Relaxed structures: P6/mmm YCu5(10-10) on Im-3m Cr(110)

3 cells of YCu5(10-10) on 5 of Cr(110), with [0001] along [1-10]; the film is strained by +4.1% and −1.5% in the plane and −0.7% along its normal. The learned potential PET-MAD placed the film on the substrate, for up to three pairs of terminations. DFT then relaxed up to 6 Å on each side of the interface, with the rest of the substrate held and the rest of the film rigid, and the same atoms of each slab alone.

The interface (60 Cr, 45 Cu and 9 Y atoms), relaxed in r2SCAN+rVV10:
114
Lattice="0 4.173 0 -14.7539 0 0 0 0 38.4" pbc="T T F"
Cr -13.278 0 7.525
Cr -10.328 0 7.525
Cr -7.377 0 7.525
Cr -4.426 0 7.525
Cr -1.475 0 7.525
Cr -11.803 2.087 7.525
Cr -8.852 2.087 7.525
Cr -5.902 2.087 7.525
Cr -2.951 2.087 7.525
Cr 0 2.087 7.525
Cr -11.803 0 9.612
Cr -8.852 0 9.612
Cr -5.902 0 9.612
Cr -2.951 0 9.612
Cr 0 0 9.612
Cr -13.278 2.087 9.612
Cr -10.328 2.087 9.612
Cr -7.377 2.087 9.612
Cr -4.426 2.087 9.612
Cr -1.475 2.087 9.612
Cr -13.278 0 11.698
Cr -10.328 0 11.698
Cr -7.377 0 11.698
Cr -4.426 0 11.698
Cr -1.475 0 11.698
Cr -11.803 2.087 11.698
Cr -8.852 2.087 11.698
Cr -5.902 2.087 11.698
Cr -2.951 2.087 11.698
Cr 0 2.087 11.698
Cr -11.807 0.006 13.783
Cr -8.854 0.005 13.77
Cr -5.901 0.006 13.783
Cr -13.28 2.084 13.791
Cr -10.332 2.092 13.774
Cr -7.375 2.092 13.774
Cr -4.428 2.084 13.791
Cr -1.477 2.067 13.794
Cr -2.952 4.16 13.794
Cr -0.002 4.16 13.794
Cr -10.321 0.014 15.846
Cr -7.389 0.014 15.846
Cr -8.855 2.098 15.84
Cr -14.748 2.053 15.89
Cr -11.804 2.108 15.867
Cr -5.906 2.108 15.867
Cr -2.962 2.053 15.89
Cr -1.478 4.117 15.883
Cr -13.275 4.172 15.891
Cr -4.435 4.172 15.891
Cr -11.766 0.08 17.915
Cr -5.946 0.08 17.915
Cr -1.479 1.936 17.924
Cr -10.273 2.077 17.877
Cr -7.439 2.077 17.877
Cr -14.715 4.116 17.988
Cr -2.997 4.116 17.988
Cr -8.856 4.17 17.976
Cr -13.277 2.092 18.055
Cr -4.436 2.092 18.055
Cu -11.452 2.797 19.833
Cu -6.262 2.797 19.833
Cu -1.48 3.301 19.869
Cu -10.147 0.675 20.189
Cu -7.566 0.675 20.189
Cu -2.692 1.142 20.249
Cu -0.268 1.142 20.249
Cu -12.598 0.809 20.274
Cu -5.116 0.808 20.274
Cu -8.857 2.738 20.322
Cu -13.802 3.06 20.84
Cu -3.912 3.059 20.84
Cu -8.857 0.915 22.327
Cu -13.789 0.955 22.402
Cu -3.926 0.955 22.402
Y -11.255 2.989 22.447
Y -6.459 2.99 22.446
Y -1.48 3.018 22.499
Cu -13.747 3.035 23.833
Cu -3.967 3.035 23.833
Cu -8.857 3.017 23.886
Cu -12.546 0.939 24.55
Cu -10.087 0.939 24.549
Cu -7.628 0.939 24.55
Cu -5.169 0.939 24.549
Cu -2.71 0.939 24.55
Cu -0.251 0.939 24.549
Cu -11.316 3.025 25.264
Cu -6.398 3.025 25.264
Cu -1.48 3.025 25.264
Cu -11.316 0.94 26.667
Cu -6.398 0.94 26.667
Cu -1.48 0.94 26.667
Y -13.775 3.032 26.669
Y -8.857 3.032 26.669
Y -3.939 3.032 26.669
Cu -11.319 3.025 28.095
Cu -6.401 3.025 28.095
Cu -1.483 3.025 28.095
Cu -12.541 0.939 28.797
Cu -10.099 0.94 28.804
Cu -7.623 0.939 28.797
Cu -5.181 0.94 28.804
Cu -2.705 0.939 28.797
Cu -0.263 0.94 28.804
Cu -13.772 3.024 29.499
Cu -8.854 3.024 29.499
Cu -3.936 3.024 29.499
Cu -13.778 0.938 30.859
Cu -8.86 0.938 30.859
Cu -3.942 0.938 30.859
Y -11.313 3.025 30.879
Y -6.395 3.025 30.879
Y -1.477 3.025 30.879

The strained slab of P6/mmm YCu5(10-10) alone (45 Cu and 9 Y atoms), relaxed in r2SCAN+rVV10:
54
Lattice="0 4.173 0 -14.7539 0 0 0 0 25.6" pbc="T T F"
Cu -11.309 3.026 7.233
Cu -6.391 3.026 7.232
Cu -1.473 3.026 7.233
Cu -12.498 0.94 7.88
Cu -10.12 0.94 7.881
Cu -7.58 0.94 7.88
Cu -5.202 0.94 7.88
Cu -2.662 0.94 7.88
Cu -0.284 0.94 7.881
Cu -13.768 3.027 8.299
Cu -8.85 3.026 8.299
Cu -3.932 3.026 8.298
Cu -13.767 0.941 9.936
Cu -8.849 0.941 9.936
Cu -3.932 0.941 9.935
Y -11.309 3.029 9.898
Y -6.39 3.029 9.898
Y -1.473 3.029 9.898
Cu -13.767 3.028 11.36
Cu -8.849 3.028 11.36
Cu -3.932 3.028 11.361
Cu -12.538 0.942 12.048
Cu -10.079 0.942 12.047
Cu -7.62 0.942 12.048
Cu -5.161 0.942 12.047
Cu -2.702 0.942 12.048
Cu -0.243 0.942 12.047
Cu -11.308 3.028 12.762
Cu -6.39 3.028 12.762
Cu -1.472 3.028 12.762
Cu -11.308 0.942 14.165
Cu -6.39 0.942 14.165
Cu -1.472 0.942 14.165
Y -13.767 3.035 14.167
Y -8.849 3.035 14.167
Y -3.931 3.035 14.167
Cu -11.311 3.027 15.593
Cu -6.393 3.027 15.593
Cu -1.475 3.027 15.593
Cu -12.533 0.942 16.295
Cu -10.091 0.943 16.302
Cu -7.615 0.942 16.295
Cu -5.173 0.943 16.302
Cu -2.697 0.942 16.295
Cu -0.255 0.943 16.302
Cu -13.764 3.027 16.997
Cu -8.846 3.027 16.997
Cu -3.928 3.027 16.997
Cu -13.77 0.941 18.357
Cu -8.852 0.941 18.357
Cu -3.934 0.941 18.357
Y -11.305 3.027 18.377
Y -6.387 3.027 18.377
Y -1.469 3.027 18.377

The interface (60 Cr, 45 Cu and 9 Y atoms), relaxed in r2SCAN+rVV10:
114
Lattice="0 4.173 0 -14.7539 0 0 0 0 38.4" pbc="T T F"
Cr -13.278 0 7.181
Cr -10.328 0 7.181
Cr -7.377 0 7.181
Cr -4.426 0 7.181
Cr -1.475 0 7.181
Cr -11.803 2.087 7.181
Cr -8.852 2.087 7.181
Cr -5.902 2.087 7.181
Cr -2.951 2.087 7.181
Cr 0 2.087 7.181
Cr -11.803 0 9.268
Cr -8.852 0 9.268
Cr -5.902 0 9.268
Cr -2.951 0 9.268
Cr 0 0 9.268
Cr -13.278 2.087 9.268
Cr -10.328 2.087 9.268
Cr -7.377 2.087 9.268
Cr -4.426 2.087 9.268
Cr -1.475 2.087 9.268
Cr -13.278 0 11.354
Cr -10.328 0 11.354
Cr -7.377 0 11.354
Cr -4.426 0 11.354
Cr -1.475 0 11.354
Cr -11.803 2.087 11.354
Cr -8.852 2.087 11.354
Cr -5.902 2.087 11.354
Cr -2.951 2.087 11.354
Cr 0 2.087 11.354
Cr -11.802 0.005 13.441
Cr -2.956 0.005 13.442
Cr -13.277 2.09 13.433
Cr -10.329 2.091 13.444
Cr -7.379 2.079 13.447
Cr -4.429 2.091 13.444
Cr -1.48 2.09 13.433
Cr -8.855 4.168 13.444
Cr -5.902 4.168 13.444
Cr -0.002 4.172 13.426
Cr -13.271 0.009 15.511
Cr -10.339 0.017 15.536
Cr -4.421 0.016 15.537
Cr -1.49 0.01 15.512
Cr -11.813 2.103 15.544
Cr -8.853 2.071 15.537
Cr -5.907 2.07 15.536
Cr -2.948 2.103 15.546
Cr -0.003 2.081 15.485
Cr -7.381 4.15 15.538
Cr -0.004 4.15 17.462
Cr -13.31 2.099 17.623
Cr -10.365 2.136 17.608
Cr -4.4 2.135 17.611
Cr -1.455 2.103 17.622
Cr -8.84 4.134 17.596
Cr -5.925 4.131 17.593
Cr -11.832 0.053 17.72
Cr -2.932 0.057 17.728
Cr -7.381 2.008 17.709
Cu -12.219 2.801 19.887
Cu -2.593 2.784 19.882
Cu -7.406 3.254 19.889
Y -0.031 0.839 20.083
Y -9.859 0.871 20.137
Y -4.959 0.877 20.137
Cu -12.327 0.79 21.488
Cu -2.491 0.782 21.486
Cu -7.41 0.989 21.533
Cu -13.547 2.886 22.08
Cu -11.098 2.925 22.132
Cu -3.72 2.921 22.129
Cu -1.272 2.883 22.079
Cu -8.63 3.022 22.118
Cu -6.188 3.021 22.118
Cu -0.033 0.809 22.86
Cu -9.866 0.883 22.906
Cu -4.953 0.88 22.906
Cu -0.033 2.924 24.245
Y -12.336 0.865 24.29
Y -7.41 0.876 24.308
Y -2.484 0.865 24.29
Cu -9.866 2.96 24.268
Cu -4.953 2.959 24.268
Cu -9.869 0.862 25.692
Cu -4.951 0.862 25.692
Cu -0.033 0.862 25.692
Cu -13.557 2.949 26.407
Cu -11.098 2.949 26.407
Cu -8.639 2.949 26.407
Cu -6.18 2.949 26.407
Cu -3.721 2.949 26.407
Cu -1.262 2.949 26.407
Cu -12.329 0.861 27.093
Cu -7.411 0.861 27.093
Cu -2.494 0.861 27.093
Y -9.869 0.861 28.55
Y -4.951 0.861 28.55
Y -0.033 0.861 28.55
Cu -12.329 2.948 28.521
Cu -7.411 2.948 28.521
Cu -2.494 2.948 28.521
Cu -12.329 0.859 30.111
Cu -7.411 0.859 30.111
Cu -2.493 0.859 30.111
Cu -13.598 2.945 30.578
Cu -11.06 2.944 30.578
Cu -8.68 2.945 30.578
Cu -6.142 2.944 30.578
Cu -3.762 2.945 30.578
Cu -1.224 2.944 30.578
Cu -9.871 0.857 31.23
Cu -4.954 0.857 31.23
Cu -0.035 0.857 31.23

The strained slab of P6/mmm YCu5(10-10) alone (45 Cu and 9 Y atoms), relaxed in r2SCAN+rVV10:
54
Lattice="0 4.173 0 -14.7539 0 0 0 0 25.6" pbc="T T F"
Y -9.861 0.865 7.199
Y -4.943 0.865 7.199
Y -0.025 0.865 7.199
Cu -12.321 2.952 7.222
Cu -7.403 2.952 7.222
Cu -2.485 2.952 7.222
Cu -12.32 0.866 8.593
Cu -7.402 0.866 8.593
Cu -2.484 0.866 8.593
Cu -13.57 2.953 9.278
Cu -11.07 2.953 9.277
Cu -8.652 2.953 9.278
Cu -6.153 2.953 9.277
Cu -3.734 2.953 9.278
Cu -1.235 2.953 9.277
Cu -9.862 0.866 9.989
Cu -4.944 0.866 9.989
Cu -0.026 0.866 9.989
Y -12.321 0.865 11.437
Y -7.403 0.865 11.437
Y -2.485 0.865 11.437
Cu -9.862 2.952 11.425
Cu -4.944 2.952 11.425
Cu -0.026 2.952 11.425
Cu -9.861 0.866 12.839
Cu -4.943 0.866 12.839
Cu -0.025 0.866 12.839
Cu -13.55 2.953 13.554
Cu -11.091 2.953 13.553
Cu -8.632 2.953 13.554
Cu -6.173 2.953 13.553
Cu -3.714 2.953 13.554
Cu -1.255 2.953 13.553
Cu -12.322 0.865 14.239
Cu -7.404 0.865 14.239
Cu -2.486 0.865 14.239
Y -9.862 0.865 15.697
Y -4.944 0.865 15.697
Y -0.026 0.865 15.697
Cu -12.322 2.952 15.667
Cu -7.404 2.952 15.667
Cu -2.486 2.952 15.667
Cu -12.321 0.863 17.258
Cu -7.403 0.863 17.258
Cu -2.485 0.863 17.258
Cu -13.59 2.949 17.725
Cu -11.053 2.948 17.724
Cu -8.672 2.949 17.725
Cu -6.135 2.948 17.724
Cu -3.754 2.949 17.725
Cu -1.217 2.948 17.724
Cu -9.864 0.862 18.376
Cu -4.946 0.862 18.376
Cu -0.028 0.862 18.376
